Relaxed structures from a DFT study of the aqueous cleavage of the Si-O bond of Si(CH2SiH3)(OH)2-OSiH3 (a cluster model of a low-k film or a silane's monolayer) by HF with H3O⁺; 3 further explicit waters, its parts already together

They can include metastable forms and fragments. Learned potentials proposed many of the starting structures.

The reactants' complex (1 C, 1 F, 20 H, 7 O and 3 Si atoms, charge +1, singlet), relaxed in B3LYP-D4 in a continuum of water:
32
pbc="F F F"
O -0.736 -1.264 -0.997
Si -0.55 -0.776 0.585
O 0.691 0.296 0.543
C -0.258 -2.203 1.707
Si -0.172 -1.832 3.547
O -1.856 0.066 1.057
Si -3.134 1.053 0.73
F -0.865 2.657 -2.192
O 2.384 0.379 -2.973
O 3.081 -0.429 -0.443
O -0.13 0.321 -2.972
O 0.251 2.844 -0.11
H -1.342 -1.99 -1.214
H 1.588 0.009 0.224
H 0.688 -2.688 1.406
H -1.062 -2.944 1.547
H 0.158 -3.066 4.306
H 0.875 -0.817 3.831
H -1.473 -1.314 4.039
H -4.249 0.677 1.629
H -2.742 2.46 0.977
H -3.547 0.889 -0.685
H -0.383 2.766 -1.241
H 2.706 0.057 -2.094
H -0.402 -0.314 -2.232
H 2.775 -0.216 -3.633
H 3.841 0.027 -0.045
H 3.276 -1.376 -0.354
H -0.446 1.238 -2.707
H 0.918 0.338 -2.992
H 0.436 1.91 0.192
H -0.323 3.24 0.566

The products' complex (1 C, 1 F, 20 H, 7 O and 3 Si atoms, charge +1, singlet), relaxed in B3LYP-D4 in a continuum of water:
32
pbc="F F F"
O 1.712 -0.487 0.318
Si 0.693 -1.74 0.141
O -0.805 -1.244 -0.31
C 0.736 -2.791 1.646
Si 2.418 -3.302 2.307
O -1.515 1.037 0.882
Si -0.592 1.669 2.114
F 1.162 -2.641 -1.125
O -1.274 -0.703 -2.932
O -0.683 1.734 -2.676
O 1.533 1.729 -1.278
O -2.497 2.7 -1.045
H 1.671 0.292 -0.29
H -1.913 1.658 0.221
H 0.15 -3.705 1.442
H 0.207 -2.248 2.45
H 2.257 -4.244 3.445
H 3.176 -2.117 2.784
H 3.218 -3.977 1.253
H 0.541 2.46 1.574
H -0.092 0.504 2.875
H -1.417 2.539 2.987
H 2.318 1.849 -1.839
H -1.185 -1.02 -1.998
H -2.437 3.652 -0.858
H -2.202 -0.847 -3.177
H 0.183 1.748 -2.15
H -1.392 2.15 -2.09
H -1.147 -0.415 0.125
H 1.541 2.484 -0.665
H -3.418 2.545 -1.315
H -0.949 0.731 -2.816

An intermediate (1 C, 1 F, 20 H, 7 O and 3 Si atoms, charge +1, singlet), relaxed in B3LYP-D4 in a continuum of water:
32
pbc="F F F"
O 0.27 0.645 -0.405
Si -0.451 -1.185 -0.353
O -1.152 -0.735 1.117
C -1.302 -0.835 -1.969
Si -0.234 -1.178 -3.47
O 1.144 -1.629 -0.316
Si 1.996 -3.02 -0.096
F -1.021 -2.787 -0.206
O 2.184 1.072 1.521
O -1.519 2.652 -0.229
O -1.316 3.011 2.487
O -0.08 0.831 2.847
H -0.377 1.398 -0.342
H 1.015 0.832 0.217
H -2.2 -1.468 -2.052
H -1.623 0.217 -2.029
H -0.995 -0.939 -4.725
H 0.23 -2.59 -3.481
H 0.965 -0.3 -3.49
H 3.433 -2.659 -0.123
H 1.674 -3.638 1.214
H 1.718 -3.995 -1.178
H -1.665 -1.442 1.539
H 2.673 1.91 1.563
H 0.847 0.953 2.477
H 2.848 0.372 1.635
H -1.337 3.4 -0.821
H -2.405 2.343 -0.478
H -0.797 3.802 2.705
H -1.418 3.018 1.504
H -0.54 0.195 2.188
H -0.564 1.749 2.749

An intermediate (1 C, 1 F, 20 H, 7 O and 3 Si atoms, charge +1, singlet), relaxed in B3LYP-D4 in a continuum of water:
32
pbc="F F F"
O 0.49 -0.806 1.18
Si 0.153 0.884 1.144
O 1.441 1.928 1.055
C -1.592 1.439 0.845
Si -1.75 3.234 0.33
O 0.454 0.72 -0.755
Si 1.802 1.276 -1.62
F 0.085 0.893 2.829
O -0.505 -3.095 -2.252
O -1.236 -0.458 -2.217
O 0.47 -2.284 3.26
O 1.486 -2.211 -0.617
H 0.471 -1.345 2.054
H 1.793 2.245 1.9
H -2.061 0.835 0.053
H -2.185 1.299 1.763
H -3.179 3.592 0.123
H -1.199 4.137 1.374
H -1.023 3.495 -0.938
H 1.611 0.718 -2.977
H 1.804 2.75 -1.679
H 3.042 0.748 -1.023
H 0.891 -1.389 0.391
H -1.115 -3.745 -1.866
H -0.254 -3.461 -3.116
H -1.052 -1.428 -2.25
H -2.152 -0.372 -1.91
H -0.269 0.226 -1.318
H -0.344 -2.19 3.782
H 1.188 -2.072 3.88
H 0.794 -2.597 -1.211
H 1.942 -2.966 -0.213

An intermediate (1 C, 1 F, 20 H, 7 O and 3 Si atoms, charge +1, singlet), relaxed in B3LYP-D4 in a continuum of water:
32
pbc="F F F"
O 0.487 -0.691 -1.688
Si -0.389 -1.138 -0.318
O -1.708 -2.124 -0.512
C -0.088 -0.236 1.279
Si -1.309 -0.65 2.636
O -1.702 0.28 -0.839
Si -3.312 0.09 -1.303
F 0.701 -2.412 -0.005
O -0.601 2.59 -0.927
O 2.85 0.205 -1.132
O 3.342 -1.684 0.513
O 2.008 2.337 0.099
H 0.052 -0.064 -2.286
H -1.548 -3.074 -0.415
H 0.92 -0.483 1.65
H -0.128 0.853 1.128
H -0.954 0.058 3.894
H -1.318 -2.109 2.921
H -2.687 -0.246 2.257
H -3.781 1.462 -1.608
H -4.102 -0.48 -0.195
H -3.396 -0.752 -2.513
H 2.56 3.131 0.005
H 0.31 2.539 -0.552
H -1.3 1.226 -0.85
H -1.062 3.254 -0.39
H 1.954 -0.15 -1.461
H 3.166 -0.508 -0.456
H 2.478 -2.136 0.42
H 4.006 -2.325 0.211
H 2.616 1.052 -0.622
H 1.936 2.186 1.057

An intermediate (1 C, 1 F, 20 H, 7 O and 3 Si atoms, charge +1, singlet), relaxed in B3LYP-D4 in a continuum of water:
32
pbc="F F F"
O 0.474 1.152 -0.369
Si -0.176 -0.663 -0.403
O -0.805 -0.347 1.172
C -1.162 -0.255 -1.92
Si -0.204 -0.484 -3.516
O 1.418 -1.085 -0.474
Si 2.299 -2.472 -0.341
F -0.722 -2.26 -0.262
O 2.143 1.732 1.647
O -1.32 3.084 0.118
O -2.016 -2.042 2.647
O -0.544 1.767 2.466
H -0.198 1.885 -0.292
H 1.183 1.353 0.303
H -2.045 -0.912 -1.969
H -1.517 0.788 -1.899
H -1.072 -0.208 -4.69
H 0.301 -1.877 -3.633
H 0.961 0.436 -3.576
H 2.074 -3.113 0.977
H 1.949 -3.427 -1.42
H 3.726 -2.093 -0.466
H -1.52 -2.87 2.759
H 2.725 2.504 1.559
H 0.43 1.888 2.416
H 2.716 1.012 1.957
H -1.105 3.991 -0.153
H -2.224 2.928 -0.201
H -1.289 -1.071 1.717
H -2.875 -2.314 2.283
H -0.706 0.552 1.732
H -0.9 2.424 1.827
